Relaxed crystal structures

Na3TbHfO5 (P4/nmm), relaxed in r2SCAN:
{"group": "P4/nmm", "origin": 2, "cell": {"a": 5.627, "c": 9.037}, "sites": [["Na", "2a", 0.75, 0.25, 0], ["Na", "2c", 0.25, 0.25, 0.195], ["Na", "2c", 0.25, 0.25, 0.4383], ["Tb", "2b", 0.75, 0.25, 0.5], ["Hf", "2c", 0.25, 0.25, 0.7397], ["O", "2c", 0.25, 0.25, 0.9568], ["O", "8j", 0.0126, 0.0126, 0.6518]]}

Na3TbHfO5 (C2/m), relaxed in r2SCAN:
{"group": "C2/m", "cell": {"a": 5.783, "b": 16.416, "c": 5.796, "beta": 109.46}, "sites": [["Na", "2a", 0, 0, 0], ["Tb", "4g", 0, 0.1954, 0], ["Hf", "4g", 0, 0.4031, 0], ["Na", "2d", 0, 0.5, 0.5], ["Na", "4h", 0, 0.3016, 0.5], ["Na", "4h", 0, 0.0934, 0.5], ["O", "4i", 0.2051, 0.5, 0.2098], ["O", "8j", 0.229, 0.3084, 0.2126], ["O", "8j", 0.2706, 0.1052, 0.2121]]}

Na3TbHfO5 (C2/m), relaxed in r2SCAN:
{"group": "C2/m", "cell": {"a": 5.736, "b": 9.922, "c": 27.456, "beta": 93.72}, "sites": [["Na", "2a", 0, 0, 0], ["Hf", "4g", 0, 0.3322, 0], ["O", "4i", 0.3895, 0, 0.0417], ["O", "8j", 0.8256, 0.1877, 0.041], ["Na", "4i", 0.7032, 0, 0.0983], ["Na", "8j", 0.703, 0.3421, 0.0984], ["O", "4i", 0.0169, 0, 0.155], ["O", "8j", 0.5803, 0.1879, 0.1559], ["Na", "4i", 0.4056, 0, 0.1968], ["Hf", "8j", 0.4046, 0.3328, 0.1968], ["O", "4i", 0.7947, 0, 0.2379], ["O", "8j", 0.2309, 0.1875, 0.2381], ["Na", "4i", 0.1117, 0, 0.2951], ["Na", "8j", 0.0989, 0.3374, 0.2952], ["O", "4i", 0.4543, 0, 0.3522], ["O", "8j", 0.4546, 0.3333, 0.3532], ["Tb", "4i", 0.8021, 0, 0.3976], ["Tb", "8j", 0.8013, 0.3331, 0.3976], ["O", "4i", 0.1488, 0, 0.4424], ["O", "8j", 0.1486, 0.3334, 0.4424], ["Na", "2d", 0, 0.5, 0.5], ["Na", "4h", 0, 0.1667, 0.5]]}

Na3TbHfO5 (C2/m), relaxed in r2SCAN:
{"group": "C2/m", "cell": {"a": 5.98, "b": 16.068, "c": 5.804, "beta": 112.94}, "sites": [["Na", "2a", 0, 0, 0], ["Na", "4g", 0, 0.1959, 0], ["Hf", "4g", 0, 0.4, 0], ["Na", "2d", 0, 0.5, 0.5], ["Tb", "4h", 0, 0.2986, 0.5], ["Na", "4h", 0, 0.0898, 0.5], ["O", "4i", 0.2123, 0.5, 0.2085], ["O", "8j", 0.2278, 0.3076, 0.2611], ["O", "8j", 0.2976, 0.107, 0.22]]}

Na3TbHfO5 (P2/c), relaxed in r2SCAN:
{"group": "P2/c", "cell": {"a": 5.805, "b": 32.953, "c": 5.747, "beta": 109.6}, "sites": [["Hf", "2e", 0, 0.0236, 0.25], ["Na", "2e", 0, 0.9274, 0.25], ["Hf", "2e", 0, 0.1216, 0.25], ["Hf", "2e", 0, 0.8314, 0.25], ["Na", "2e", 0, 0.2179, 0.25], ["Hf", "2e", 0, 0.7343, 0.25], ["Tb", "2e", 0, 0.3154, 0.25], ["Tb", "2e", 0, 0.6313, 0.25], ["Tb", "2e", 0, 0.4212, 0.25], ["Tb", "2e", 0, 0.5263, 0.25], ["Na", "2f", 0.5, 0.9734, 0.25], ["Na", "2f", 0.5, 0.0727, 0.25], ["Na", "2f", 0.5, 0.8814, 0.25], ["Na", "2f", 0.5, 0.1722, 0.25], ["Na", "2f", 0.5, 0.7816, 0.25], ["Na", "2f", 0.5, 0.2652, 0.25], ["Na", "2f", 0.5, 0.6828, 0.25], ["Na", "2f", 0.5, 0.3697, 0.25], ["Na", "2f", 0.5, 0.5786, 0.25], ["Na", "2f", 0.5, 0.4739, 0.25], ["O", "4g", 0.208, 0.0188, 0.009], ["O", "4g", 0.2124, 0.0726, 0.4462], ["O", "4g", 0.2084, 0.1265, 0.0087], ["O", "4g", 0.208, 0.1637, 0.5102], ["O", "4g", 0.2112, 0.218, 0.9521], ["O", "4g", 0.2115, 0.2695, 0.5205], ["O", "4g", 0.2124, 0.3142, 0.9796], ["O", "4g", 0.2174, 0.3696, 0.4863], ["O", "4g", 0.2174, 0.4208, 0.9857], ["O", "4g", 0.2173, 0.4741, 0.4867]]}

Na3TbHfO5 (Fddd), relaxed in r2SCAN:
{"group": "Fddd", "origin": 2, "cell": {"a": 6.686, "b": 9.459, "c": 32.757}, "sites": [["Hf", "16g", 0.125, 0.125, 0.6735], ["Tb", "16g", 0.125, 0.125, 0.7777], ["Na", "16g", 0.125, 0.125, 0.8782], ["Na", "16g", 0.125, 0.125, 0.975], ["Na", "16g", 0.125, 0.125, 0.0784], ["O", "16e", 0.8327, 0.125, 0.125], ["O", "32h", 0.1174, 0.3457, 0.6776], ["O", "32h", 0.346, 0.1168, 0.7209]]}

Na3TbHfO5 (C2/c), relaxed in r2SCAN:
{"group": "I2/a", "cell": {"a": 5.692, "b": 65.854, "c": 5.84, "beta": 109.56}, "sites": [["Hf", "4e", 0.25, 0.0119, 0], ["Hf", "4e", 0.25, 0.061, 0], ["Hf", "4e", 0.25, 0.9154, 0], ["Hf", "4e", 0.25, 0.8669, 0], ["Tb", "4e", 0.25, 0.6575, 0], ["Tb", "4e", 0.25, 0.8155, 0], ["Tb", "4e", 0.25, 0.7106, 0], ["Tb", "4e", 0.25, 0.7631, 0], ["Na", "4e", 0.25, 0.5132, 0], ["Na", "4e", 0.25, 0.9636, 0], ["Na", "4e", 0.25, 0.4636, 0], ["Na", "4e", 0.25, 0.5591, 0], ["Na", "4e", 0.25, 0.4139, 0], ["Na", "4e", 0.25, 0.1106, 0], ["Na", "4e", 0.25, 0.6075, 0], ["Na", "4e", 0.25, 0.3676, 0], ["Na", "4e", 0.25, 0.159, 0], ["Na", "4e", 0.25, 0.3153, 0], ["Na", "4e", 0.25, 0.2108, 0], ["Na", "4e", 0.25, 0.2631, 0], ["O", "8f", 0.0089, 0.0094, 0.2077], ["O", "8f", 0.4475, 0.0364, 0.2119], ["O", "8f", 0.0087, 0.0634, 0.2082], ["O", "8f", 0.511, 0.082, 0.2089], ["O", "8f", 0.9563, 0.1092, 0.208], ["O", "8f", 0.964, 0.1349, 0.7718], ["O", "8f", 0.9644, 0.1572, 0.2291], ["O", "8f", 0.9679, 0.1848, 0.7357], ["O", "8f", 0.9686, 0.2104, 0.2356], ["O", "8f", 0.9683, 0.237, 0.7366]]}

Na3TbHfO5 (P-1), relaxed in r2SCAN:
{"group": "P-1", "cell": {"a": 5.786, "b": 8.7, "c": 6.649, "alpha": 68.57, "beta": 106.94, "gamma": 70.71}, "sites": [["Na", "1a", 0, 0, 0], ["Tb", "2i", 0.8042, 0.3926, -0.0026], ["Hf", "2i", 0.5963, 0.806, 0.0001], ["Na", "1b", 0, 0, 0.5], ["Na", "2i", 0.8125, 0.3929, 0.5043], ["Na", "2i", 0.5746, 0.8098, 0.487], ["O", "2i", 0.7451, 0.917, 0.209], ["O", "2i", 0.9579, 0.5337, 0.208], ["O", "2i", 0.584, 0.2978, 0.2137], ["O", "2i", 0.207, 0.1275, 0.2116], ["O", "2i", 0.4225, 0.7017, 0.2176]]}

Na3TbHfO5 (P2/c), relaxed in r2SCAN:
{"group": "P2/c", "cell": {"a": 5.803, "b": 16.671, "c": 5.714, "beta": 109.29}, "sites": [["Hf", "2e", 0, 0.0464, 0.25], ["Na", "2e", 0, 0.8537, 0.25], ["Tb", "2e", 0, 0.2416, 0.25], ["Hf", "2e", 0, 0.6563, 0.25], ["Tb", "2e", 0, 0.4487, 0.25], ["Na", "2f", 0.5, 0.9468, 0.25], ["Na", "2f", 0.5, 0.1381, 0.25], ["Na", "2f", 0.5, 0.7583, 0.25], ["Na", "2f", 0.5, 0.3481, 0.25], ["Na", "2f", 0.5, 0.5551, 0.25], ["O", "4g", 0.2066, 0.0388, 0.0067], ["O", "4g", 0.221, 0.141, 0.455], ["O", "4g", 0.2146, 0.2623, 0.9831], ["O", "4g", 0.2085, 0.3498, 0.509], ["O", "4g", 0.2108, 0.4454, 0.9763]]}

Na3TbHfO5 (C2/c), relaxed in r2SCAN:
{"group": "C2/c", "cell": {"a": 11.112, "b": 16.673, "c": 5.711, "beta": 100.09}, "sites": [["Hf", "4e", 0, 0.0478, 0.25], ["Na", "4e", 0, 0.8525, 0.25], ["Tb", "4e", 0, 0.2429, 0.25], ["Hf", "4e", 0, 0.655, 0.25], ["Tb", "4e", 0, 0.4494, 0.25], ["Na", "4c", 0.25, 0.25, 0], ["Na", "8f", 0.7575, 0.9447, -0.0003], ["Na", "8f", 0.7537, 0.1474, -0.0083], ["O", "8f", 0.8954, 0.0391, 0.9015], ["O", "8f", 0.8917, 0.141, 0.3451], ["O", "8f", 0.8919, 0.2628, 0.8761], ["O", "8f", 0.8935, 0.3496, 0.4029], ["O", "8f", 0.8972, 0.4447, 0.8707]]}

Na3TbHfO5 (P21/c), relaxed in r2SCAN:
{"group": "P2_1/c", "cell": {"a": 8.028, "b": 6.609, "c": 10.962, "beta": 118}, "sites": [["Na", "4e", 0.0065, 0.1241, 0.2467], ["Na", "4e", 0.1885, 0.1193, 0.0352], ["Na", "4e", 0.3821, 0.126, 0.851], ["Tb", "4e", 0.4005, 0.6318, 0.8436], ["Hf", "4e", 0.1904, 0.6299, 0.0448], ["O", "4e", 0.0803, 0.1077, 0.6212], ["O", "4e", 0.1272, 0.6481, 0.6479], ["O", "4e", 0.2901, 0.6621, 0.4529], ["O", "4e", 0.3063, 0.0949, 0.4617], ["O", "4e", 0.4616, 0.6156, 0.2279]]}
